Relaxed structures from a DFT study of interstitial Te inside the layer in free-standing monolayer 2H-WTe2

They can include metastable forms and reference structures, such as a clean host or a free molecule. Learned potentials proposed many of the starting structures, and made any amorphous part.

A slab (Te73W36, charge -2), relaxed in HSE06:
109
Lattice="21.1208 0 0 -10.5604 18.2912 0 0 0 20" pbc="T T F"
Te 8.519 17.123 7.555
Te -1.774 5.188 8.122
Te 1.774 5.282 8.102
Te -6.94 14.153 8.117
Te -5.086 17.182 8.1
Te 7.021 2.004 8.22
Te 10.558 2.036 8.218
Te 14.062 2.049 8.184
Te -0.03 2.261 8.214
Te 5.25 5.073 8.22
Te 8.79 5.074 8.203
Te 12.327 5.093 8.218
Te 15.854 5.102 8.194
Te 7.046 8.124 8.214
Te 10.574 8.133 8.218
Te 14.083 8.131 8.181
Te -3.521 8.153 8.215
Te -0.004 8.183 8.232
Te 3.542 8.184 8.192
Te -5.253 11.159 8.214
Te -1.733 11.187 8.158
Te 1.767 11.2 8.201
Te 5.263 11.169 8.174
Te 8.808 11.162 8.188
Te 12.347 11.184 8.2
Te 6.983 14.133 8.187
Te -3.469 14.189 8.234
Te 0.029 14.214 8.204
Te 3.52 14.224 8.201
Te -8.593 17.126 8.215
Te -1.696 17.26 8.191
Te 1.74 17.258 8.163
Te 5.168 17.278 8.21
Te 3.433 1.979 8.287
Te 17.595 1.92 8.359
Te 10.472 14.291 8.357
W 13.94 0.043 10
W 1.444 0.823 10.001
W 5.249 3.027 10
W 8.78 3.045 10
W 12.331 3.052 10
W 15.747 3.106 10
W -1.788 3.298 10
W 1.735 3.434 10.001
W -3.485 6.115 10
W -0.009 6.121 10
W 7.03 6.083 10
W 10.547 6.091 9.999
W 14.105 6.134 9.999
W 3.493 6.175 10
W 12.364 9.148 9.999
W 15.819 9.13 9.999
W -1.773 9.219 9.999
W 1.793 9.187 10
W 5.284 9.175 10
W 8.806 9.154 10
W -3.456 12.137 9.999
W 7.015 12.082 10
W 10.563 12.104 10
W -6.995 12.214 10
W -0.008 12.181 9.999
W 3.53 12.189 9.999
W -8.58 15.084 10
W -5.256 15.218 10
W -1.703 15.245 10
W 5.264 15.22 9.999
W 1.766 15.256 9.999
W 8.479 15.438 10
Te 9.695 17.766 10
W 7.081 17.908 10
W -6.703 18.074 10.001
W -3.456 18.222 10
W 0.033 18.268 10
Te 17.595 1.92 11.641
Te 10.472 14.291 11.644
Te 3.434 1.98 11.714
Te 7.022 2.004 11.78
Te 10.559 2.036 11.781
Te 14.062 2.049 11.815
Te -0.03 2.261 11.787
Te 5.25 5.074 11.78
Te 8.79 5.074 11.796
Te 12.327 5.093 11.78
Te 15.854 5.103 11.805
Te 7.046 8.125 11.785
Te 10.574 8.133 11.781
Te 14.083 8.131 11.817
Te -3.521 8.153 11.784
Te -0.004 8.183 11.767
Te 3.542 8.184 11.807
Te -5.253 11.159 11.785
Te -1.733 11.187 11.841
Te 1.767 11.2 11.798
Te 5.263 11.169 11.825
Te 8.808 11.162 11.812
Te 12.347 11.184 11.799
Te 6.983 14.133 11.813
Te -3.468 14.189 11.766
Te 0.029 14.213 11.795
Te 3.52 14.224 11.798
Te -8.593 17.126 11.786
Te -1.696 17.26 11.809
Te 1.74 17.258 11.836
Te 5.168 17.278 11.789
Te -1.774 5.189 11.878
Te 1.774 5.282 11.899
Te -6.94 14.153 11.884
Te -5.085 17.181 11.9
Te 8.518 17.122 12.445

A slab (Te73W36, charge -2, net moment 2 μB), relaxed in HSE06:
109
Lattice="21.1208 0 0 -10.5604 18.2912 0 0 0 20" pbc="T T F"
Te 8.437 17.065 7.613
Te -1.781 5.222 8.1
Te 1.754 5.297 8.097
Te -6.927 14.137 8.1
Te -5.095 17.161 8.097
Te 7.009 1.978 8.24
Te 10.551 2.034 8.21
Te 14.075 2.041 8.188
Te -0.036 2.284 8.232
Te 5.217 5.081 8.24
Te 8.771 5.064 8.2
Te 12.318 5.081 8.224
Te 15.851 5.108 8.193
Te 7.037 8.12 8.21
Te 10.559 8.127 8.224
Te 14.073 8.125 8.185
Te -3.531 8.16 8.212
Te -0.006 8.198 8.237
Te 3.53 8.198 8.175
Te -5.259 11.153 8.211
Te -1.743 11.187 8.162
Te 1.755 11.203 8.197
Te 5.256 11.164 8.194
Te 8.805 11.169 8.188
Te 12.349 11.174 8.194
Te 6.949 14.134 8.193
Te -3.463 14.187 8.237
Te 0.019 14.209 8.198
Te 3.49 14.209 8.185
Te -8.6 17.116 8.233
Te -1.696 17.249 8.175
Te 5.154 17.243 8.195
Te 1.735 17.261 8.193
Te 3.406 1.966 8.286
Te 17.612 1.938 8.357
Te 10.484 14.283 8.356
W 13.992 0.022 10
W 1.437 0.829 10
W 5.231 3.02 10
W 8.785 3.039 10
W 12.324 3.031 10
W 15.765 3.109 10
W -1.81 3.368 10
W 1.734 3.463 10
W -3.494 6.129 10
W -0.022 6.136 10
W 7.024 6.089 10
W 10.529 6.079 10
W 14.096 6.123 10
W 3.441 6.22 10
W 12.351 9.146 10
W 15.814 9.13 10
W -1.783 9.218 10
W 1.802 9.2 10
W 5.272 9.153 10
W 8.787 9.158 10
W -3.468 12.137 10
W 7.017 12.11 10
W 10.573 12.1 10
W -6.999 12.2 10
W -0.016 12.184 10
W 3.506 12.201 10
W -8.548 15.038 10
W -5.257 15.203 10
W 1.76 15.228 10
W 5.214 15.205 10
W -1.691 15.251 10
W 8.496 15.4 10
Te 9.679 17.78 10
W 7.026 17.949 10
W -6.693 18.061 10
W -3.453 18.161 10
W 0.003 18.28 10
Te 17.612 1.938 11.644
Te 10.484 14.283 11.643
Te 3.406 1.966 11.714
Te 7.009 1.978 11.761
Te 10.551 2.034 11.79
Te 14.075 2.041 11.812
Te -0.036 2.284 11.768
Te 5.217 5.081 11.761
Te 8.771 5.064 11.801
Te 12.318 5.081 11.777
Te 15.851 5.108 11.807
Te 7.037 8.12 11.79
Te 10.559 8.127 11.776
Te 14.073 8.125 11.815
Te -3.531 8.16 11.789
Te -0.006 8.197 11.763
Te 3.53 8.197 11.826
Te -5.259 11.153 11.789
Te -1.744 11.187 11.838
Te 1.755 11.202 11.803
Te 5.256 11.164 11.806
Te 8.805 11.169 11.813
Te 12.349 11.174 11.807
Te 6.949 14.134 11.807
Te -3.463 14.187 11.763
Te 0.019 14.209 11.803
Te 3.491 14.209 11.816
Te -8.6 17.116 11.767
Te -1.696 17.249 11.826
Te 5.154 17.243 11.806
Te 1.735 17.261 11.808
Te -1.781 5.222 11.9
Te 1.754 5.297 11.904
Te -6.927 14.138 11.9
Te -5.095 17.161 11.903
Te 8.437 17.065 12.387

A slab (Te73W36, charge +2), relaxed in rev-vdW-DF2:
109
Lattice="21.2486 0 0 -10.6243 18.4018 0 0 0 20" pbc="T T F"
Te 8.439 17.141 7.681
Te 14.156 2.05 8.143
Te -1.766 5.223 8.111
Te 1.793 5.309 8.062
Te -1.766 11.247 8.15
Te 8.853 11.235 8.143
Te -6.983 14.26 8.111
Te 3.488 14.282 8.146
Te -5.129 17.3 8.062
Te 7.081 2.036 8.183
Te 10.63 2.057 8.184
Te -0.007 2.274 8.172
Te 5.304 5.114 8.183
Te 8.85 5.11 8.181
Te 12.396 5.112 8.188
Te 15.94 5.111 8.199
Te -3.558 8.195 8.185
Te -0.01 8.231 8.197
Te 3.566 8.216 8.171
Te 7.096 8.177 8.184
Te 10.625 8.18 8.188
Te 14.156 8.172 8.157
Te -5.306 11.222 8.185
Te 1.761 11.25 8.179
Te 5.291 11.229 8.176
Te 12.397 11.249 8.199
Te 6.987 14.225 8.193
Te -3.5 14.277 8.197
Te -0.001 14.301 8.179
Te -8.657 17.257 8.171
Te 5.188 17.34 8.194
Te -1.726 17.381 8.171
Te 1.746 17.368 8.176
Te 3.478 2.007 8.268
Te 17.734 2.007 8.267
Te 10.606 14.355 8.269
W 10.633 0.006 9.999
W 14.097 0.044 9.999
W 1.49 0.859 10
W 15.884 3.045 9.999
W 5.316 3.069 9.999
W 8.848 3.063 9.999
W 12.418 3.057 9.999
W -1.796 3.292 9.999
W 1.742 3.487 10
W -3.506 6.145 9.999
W 7.076 6.131 9.999
W 10.617 6.13 9.999
W 0.009 6.158 9.999
W 3.535 6.177 9.999
W 14.164 6.156 9.999
W -1.795 9.245 9.999
W 1.795 9.219 9.999
W 5.322 9.205 9.999
W 8.857 9.226 9.999
W 12.414 9.189 9.999
W 15.903 9.18 9.999
W -3.514 12.223 9.999
W 7.087 12.187 9.999
W 10.58 12.232 9.999
W -7.056 12.292 9.999
W -0.019 12.256 9.999
W 3.524 12.277 9.999
W -8.668 15.201 9.999
W -5.285 15.329 9.999
W -1.743 15.346 9.999
W 1.771 15.315 9.999
W 5.213 15.277 9.999
W 8.662 15.415 9.999
Te 9.773 17.909 10.001
W -6.733 18.164 9.999
W 7.057 18.197 9.999
W -3.507 18.374 9.999
Te 3.478 2.007 11.731
Te 17.734 2.007 11.731
Te 10.606 14.355 11.73
Te 7.081 2.036 11.815
Te 10.63 2.057 11.814
Te -0.007 2.275 11.827
Te 5.304 5.114 11.815
Te 8.85 5.11 11.817
Te 12.396 5.112 11.81
Te 15.94 5.111 11.799
Te -3.558 8.195 11.813
Te -0.01 8.231 11.801
Te 3.566 8.216 11.827
Te 7.096 8.177 11.814
Te 10.625 8.18 11.81
Te 14.156 8.172 11.841
Te -5.306 11.222 11.812
Te -1.766 11.248 11.848
Te 1.761 11.25 11.819
Te 5.291 11.229 11.822
Te 12.397 11.249 11.799
Te 6.987 14.225 11.806
Te -3.5 14.276 11.801
Te -0.001 14.301 11.819
Te -8.657 17.257 11.828
Te 5.188 17.34 11.805
Te -1.726 17.381 11.827
Te 1.746 17.368 11.822
Te 14.156 2.05 11.855
Te -1.766 5.223 11.887
Te 1.793 5.309 11.936
Te 8.853 11.235 11.855
Te -6.983 14.26 11.887
Te 3.488 14.282 11.852
Te -5.129 17.299 11.936
Te 8.438 17.14 12.319

A slab (Te73W36, charge +1, net moment 1 μB), relaxed in rev-vdW-DF2:
109
Lattice="21.2486 0 0 -10.6243 18.4018 0 0 0 20" pbc="T T F"
Te 8.433 17.137 7.663
Te 14.158 2.052 8.149
Te -1.771 5.226 8.107
Te 1.791 5.312 8.07
Te -1.763 11.249 8.147
Te 8.856 11.235 8.149
Te -6.984 14.255 8.106
Te 3.487 14.281 8.145
Te -5.127 17.296 8.07
Te 7.074 2.03 8.189
Te 10.626 2.054 8.184
Te -0.011 2.281 8.18
Te 5.296 5.111 8.19
Te 8.847 5.108 8.183
Te 12.397 5.111 8.189
Te 15.946 5.112 8.198
Te -3.556 8.198 8.184
Te -0.01 8.233 8.2
Te 3.562 8.221 8.168
Te 7.092 8.175 8.183
Te 10.626 8.18 8.19
Te 14.157 8.173 8.16
Te -5.302 11.223 8.186
Te 5.29 11.229 8.176
Te 1.76 11.252 8.176
Te 12.401 11.254 8.196
Te 6.984 14.224 8.189
Te -3.499 14.276 8.199
Te 0.001 14.3 8.178
Te -8.654 17.252 8.18
Te 5.186 17.338 8.191
Te -1.723 17.375 8.168
Te 1.745 17.368 8.174
Te 3.471 2.003 8.268
Te 17.736 1.993 8.274
Te 10.593 14.364 8.276
W 10.631 0.002 9.998
W 14.094 0.038 9.997
W 1.477 0.853 10.001
W 5.304 3.062 10
W 8.845 3.061 9.999
W 12.412 3.056 9.998
W 15.887 3.053 9.998
W -1.799 3.305 9.999
W 1.744 3.477 10
W 7.075 6.131 9.999
W 10.617 6.128 9.998
W -3.504 6.153 9.998
W 0.004 6.164 9.999
W 3.528 6.193 9.999
W 14.167 6.154 9.998
W 1.796 9.226 9.998
W 5.319 9.204 9.998
W 8.851 9.22 9.998
W 12.414 9.194 9.998
W 15.907 9.182 9.998
W -1.796 9.252 9.998
W -3.509 12.221 9.998
W 7.081 12.189 9.997
W 10.589 12.229 9.998
W -7.049 12.291 9.998
W -0.018 12.256 9.997
W 3.522 12.276 9.997
W -8.659 15.192 9.999
W -5.283 15.322 9.999
W -1.738 15.344 9.998
W 1.769 15.315 9.997
W 5.21 15.274 9.997
W 8.641 15.424 9.999
Te 9.762 17.903 10.001
W -6.74 18.173 10
W 7.055 18.177 9.999
W -3.496 18.361 9.999
Te 3.471 2.003 11.732
Te 17.735 1.993 11.724
Te 10.593 14.363 11.721
Te 7.075 2.03 11.809
Te 10.627 2.053 11.812
Te 14.158 2.051 11.846
Te -0.011 2.282 11.821
Te 5.296 5.112 11.809
Te 8.848 5.108 11.814
Te 12.397 5.111 11.807
Te 15.946 5.113 11.798
Te -3.556 8.199 11.812
Te -0.011 8.234 11.796
Te 3.562 8.222 11.828
Te 7.092 8.176 11.813
Te 10.626 8.181 11.805
Te 14.157 8.173 11.835
Te -5.302 11.222 11.81
Te -1.763 11.25 11.847
Te 5.289 11.229 11.818
Te 8.856 11.236 11.846
Te 1.76 11.253 11.818
Te 12.401 11.253 11.8
Te 6.982 14.223 11.806
Te -3.498 14.275 11.797
Te 0.001 14.3 11.817
Te 3.487 14.281 11.848
Te -8.654 17.251 11.821
Te 5.184 17.336 11.804
Te -1.722 17.375 11.828
Te 1.745 17.368 11.82
Te -1.772 5.226 11.891
Te 1.791 5.314 11.929
Te -6.983 14.254 11.891
Te -5.126 17.295 11.928
Te 8.431 17.136 12.337

A slab (Te73W36, net moment 2 μB), relaxed in rev-vdW-DF2:
109
Lattice="21.2486 0 0 -10.6243 18.4018 0 0 0 20" pbc="T T F"
Te 8.419 17.128 7.651
Te -1.775 5.243 8.072
Te 1.782 5.309 8.073
Te -1.761 11.251 8.146
Te -6.971 14.244 8.071
Te 3.482 14.278 8.15
Te -5.137 17.291 8.072
Te 7.067 2.024 8.197
Te 10.623 2.055 8.185
Te 14.163 2.055 8.152
Te -0.031 2.28 8.192
Te 5.286 5.109 8.197
Te 8.845 5.106 8.183
Te 12.401 5.112 8.198
Te 15.957 5.12 8.195
Te -3.552 8.202 8.19
Te -0.01 8.232 8.211
Te 3.558 8.22 8.166
Te 7.091 8.172 8.186
Te 10.628 8.184 8.198
Te 14.16 8.175 8.164
Te -5.299 11.225 8.191
Te 5.289 11.224 8.185
Te 8.862 11.238 8.152
Te 1.758 11.252 8.178
Te 12.412 11.257 8.194
Te 6.972 14.216 8.185
Te -3.5 14.277 8.21
Te -0.001 14.298 8.177
Te -8.668 17.236 8.191
Te 5.174 17.332 8.185
Te -1.727 17.373 8.166
Te 1.74 17.37 8.184
Te 3.455 1.994 8.271
Te 17.744 1.981 8.307
Te 10.588 14.375 8.306
W 10.619 0.005 9.999
W 14.096 0.039 10
W 1.456 0.842 10
W 5.291 3.055 10
W 8.844 3.062 10
W 12.41 3.051 10
W 15.879 3.071 10
W -1.8 3.38 10
W 1.735 3.471 10.001
W 7.074 6.128 10
W 10.612 6.126 10
W -3.486 6.154 10
W -0.014 6.154 10
W 3.515 6.2 10
W 14.178 6.157 10
W 1.802 9.231 10
W 5.314 9.194 10
W 8.847 9.223 10
W 12.422 9.2 10
W 15.91 9.185 10
W -1.795 9.261 10
W -3.501 12.218 10
W 7.083 12.187 10
W 10.599 12.215 10
W -7.041 12.307 10
W -0.02 12.257 10
W 3.516 12.274 10
W -8.597 15.154 10
W -5.301 15.312 10
W -1.729 15.347 10
W 1.763 15.309 10
W 5.203 15.272 10
W 8.604 15.426 10
Te 9.745 17.894 10
W 7.038 18.138 10
W -6.753 18.167 10
W -3.498 18.346 9.999
Te 3.456 1.993 11.729
Te 17.743 1.981 11.693
Te 10.588 14.375 11.694
Te 7.067 2.023 11.803
Te 10.623 2.055 11.814
Te 14.163 2.055 11.848
Te -0.031 2.28 11.809
Te 5.286 5.109 11.803
Te 8.845 5.106 11.817
Te 12.402 5.111 11.802
Te 15.956 5.12 11.805
Te -3.552 8.202 11.81
Te -0.01 8.232 11.789
Te 3.558 8.22 11.835
Te 7.091 8.172 11.814
Te 10.628 8.184 11.802
Te 14.16 8.175 11.836
Te -5.298 11.225 11.809
Te 5.289 11.224 11.815
Te 8.862 11.238 11.848
Te 1.758 11.252 11.822
Te 12.412 11.258 11.806
Te 6.972 14.216 11.814
Te -3.5 14.278 11.789
Te -0.001 14.298 11.822
Te 3.482 14.279 11.85
Te -8.668 17.236 11.808
Te 5.173 17.332 11.814
Te -1.727 17.373 11.833
Te 1.74 17.37 11.815
Te -1.775 5.243 11.928
Te 1.782 5.309 11.928
Te -1.761 11.252 11.853
Te -6.971 14.244 11.928
Te -5.136 17.291 11.927
Te 8.419 17.128 12.349

A slab (Te73W36, charge -1, net moment 1 μB), relaxed in rev-vdW-DF2:
109
Lattice="21.2486 0 0 -10.6243 18.4018 0 0 0 20" pbc="T T F"
Te 8.492 17.169 7.576
Te -1.785 5.228 8.092
Te 1.783 5.311 8.069
Te -1.762 11.254 8.14
Te -6.999 14.242 8.092
Te -5.143 17.289 8.074
Te 7.059 2.019 8.199
Te 10.618 2.049 8.189
Te 14.161 2.049 8.168
Te -0.029 2.282 8.185
Te 5.278 5.107 8.198
Te 8.84 5.103 8.184
Te 12.401 5.111 8.2
Te 15.952 5.123 8.18
Te -3.553 8.201 8.193
Te -0.014 8.231 8.215
Te 3.555 8.227 8.171
Te 7.084 8.171 8.19
Te 10.628 8.179 8.2
Te 14.159 8.172 8.166
Te -5.302 11.227 8.194
Te 5.285 11.229 8.162
Te 8.857 11.231 8.164
Te 12.415 11.246 8.173
Te 1.76 11.262 8.182
Te 6.998 14.217 8.185
Te -3.507 14.278 8.213
Te 0.006 14.298 8.18
Te 3.508 14.293 8.17
Te -8.681 17.24 8.186
Te 5.185 17.346 8.168
Te -1.726 17.368 8.171
Te 1.744 17.365 8.168
Te 3.451 1.994 8.27
Te 17.725 1.95 8.32
Te 10.549 14.359 8.321
W 14.079 0.018 10
W 1.446 0.841 10
W 5.281 3.052 9.999
W 8.836 3.059 9.999
W 12.4 3.053 10
W 15.873 3.102 10
W -1.797 3.336 10
W 1.737 3.469 9.999
W -0.009 6.149 9.999
W 7.068 6.122 9.999
W 10.61 6.123 9.999
W -3.507 6.15 10
W 3.507 6.204 9.999
W 14.185 6.154 10
W 1.796 9.238 9.999
W 5.312 9.217 10
W 8.846 9.211 10
W 12.424 9.206 10
W 15.907 9.185 10
W -1.799 9.271 9.999
W -3.498 12.214 9.999
W 7.056 12.164 10
W 10.628 12.174 10
W -7.061 12.288 10
W -0.026 12.257 10
W 3.535 12.263 10
W -8.641 15.182 10
W -5.31 15.314 9.999
W -1.73 15.341 9.999
W 1.762 15.327 10
W 5.247 15.306 10
W 8.571 15.49 10
Te 9.729 17.902 10
W 7.054 18.069 10
W -6.764 18.171 9.999
W -3.503 18.338 9.999
W 0.009 18.396 10
Te 3.452 1.994 11.728
Te 17.725 1.95 11.68
Te 10.549 14.359 11.679
Te 7.059 2.019 11.8
Te 10.618 2.049 11.81
Te 14.161 2.05 11.832
Te -0.029 2.282 11.814
Te 5.278 5.107 11.801
Te 8.84 5.103 11.815
Te 12.4 5.111 11.8
Te 15.952 5.123 11.82
Te -3.553 8.201 11.806
Te -0.014 8.231 11.784
Te 3.555 8.227 11.827
Te 7.084 8.17 11.809
Te 10.628 8.179 11.799
Te 14.159 8.172 11.833
Te -5.302 11.227 11.805
Te 5.285 11.228 11.838
Te 8.857 11.231 11.836
Te 12.415 11.246 11.827
Te 1.76 11.262 11.817
Te 6.998 14.217 11.815
Te -3.507 14.278 11.786
Te 0.006 14.298 11.819
Te 3.508 14.292 11.83
Te -8.681 17.24 11.814
Te 5.185 17.346 11.832
Te -1.726 17.368 11.828
Te 1.743 17.365 11.832
Te -1.785 5.228 11.907
Te 1.783 5.311 11.929
Te -1.762 11.254 11.859
Te -6.999 14.242 11.907
Te -5.143 17.289 11.925
Te 8.492 17.168 12.424

A slab (Te73W36, charge -2, net moment 2 μB), relaxed in rev-vdW-DF2:
109
Lattice="21.2486 0 0 -10.6243 18.4018 0 0 0 20" pbc="T T F"
Te 8.497 17.178 7.561
Te -1.802 5.224 8.046
Te -7.002 14.231 8.047
Te 1.769 5.302 8.067
Te -1.758 11.254 8.124
Te -5.15 17.283 8.068
Te 7.052 2.003 8.21
Te 10.616 2.047 8.192
Te 14.162 2.055 8.163
Te -0.045 2.272 8.195
Te 5.261 5.107 8.21
Te 8.832 5.099 8.18
Te 12.399 5.112 8.204
Te 15.952 5.132 8.171
Te -3.55 8.197 8.2
Te -0.014 8.216 8.24
Te 3.55 8.228 8.158
Te 7.08 8.169 8.191
Te 10.627 8.182 8.205
Te 14.158 8.174 8.16
Te -5.302 11.23 8.201
Te 5.284 11.228 8.172
Te 8.861 11.236 8.163
Te 12.419 11.249 8.171
Te 1.758 11.265 8.178
Te 6.999 14.215 8.174
Te -3.517 14.284 8.239
Te 0.009 14.294 8.179
Te 3.513 14.297 8.17
Te -8.682 17.228 8.197
Te -1.725 17.363 8.158
Te 1.742 17.365 8.17
Te 5.187 17.354 8.174
Te 3.439 1.986 8.268
Te 17.722 1.956 8.339
Te 10.554 14.37 8.339
W 14.071 0.028 10
W 1.436 0.832 9.999
W 5.266 3.041 9.998
W 8.834 3.06 9.999
W 12.404 3.05 9.999
W 15.857 3.124 9.999
W -1.793 3.388 9.998
W 1.731 3.463 9.998
W -3.489 6.133 9.998
W -0.053 6.099 9.998
W 7.067 6.121 9.999
W 10.599 6.119 9.999
W 3.48 6.224 9.998
W 14.188 6.162 9.998
W 1.818 9.248 9.998
W 5.301 9.204 9.999
W 8.841 9.215 9.999
W 12.431 9.207 9.999
W 15.901 9.181 9.998
W -1.804 9.29 9.998
W -3.482 12.198 9.998
W 7.061 12.17 10
W 10.633 12.171 10
W -7.059 12.315 9.999
W -0.032 12.251 9.999
W 3.526 12.269 9.999
W -8.59 15.155 9.999
W -5.37 15.307 9.999
W 1.764 15.323 9.999
W 5.256 15.301 9.999
W -1.708 15.354 9.999
W 8.547 15.49 9.999
Te 9.731 17.886 9.998
W 7.065 18.058 9.999
W -6.763 18.17 9.999
W -3.496 18.304 9.999
W -0.001 18.389 9.999
Te 3.439 1.986 11.728
Te 17.723 1.955 11.659
Te 10.553 14.371 11.66
Te 7.052 2.003 11.787
Te 10.615 2.047 11.805
Te 14.161 2.056 11.835
Te -0.045 2.272 11.803
Te 5.261 5.107 11.787
Te 8.832 5.099 11.817
Te 12.399 5.113 11.793
Te 15.952 5.133 11.826
Te -3.55 8.197 11.797
Te -0.014 8.216 11.756
Te 3.549 8.228 11.839
Te 7.08 8.169 11.807
Te 10.627 8.181 11.793
Te 14.158 8.174 11.837
Te -5.302 11.23 11.796
Te 5.284 11.227 11.827
Te 8.861 11.235 11.836
Te 12.42 11.248 11.827
Te 1.757 11.264 11.82
Te 6.999 14.216 11.826
Te -3.517 14.283 11.758
Te 0.008 14.293 11.819
Te 3.512 14.296 11.829
Te -8.682 17.229 11.802
Te -1.725 17.363 11.839
Te 1.741 17.365 11.828
Te 5.187 17.354 11.825
Te -1.802 5.225 11.95
Te 1.768 5.302 11.93
Te -1.759 11.254 11.873
Te -5.15 17.283 11.93
Te -7.002 14.231 11.951
Te 8.5 17.179 12.439
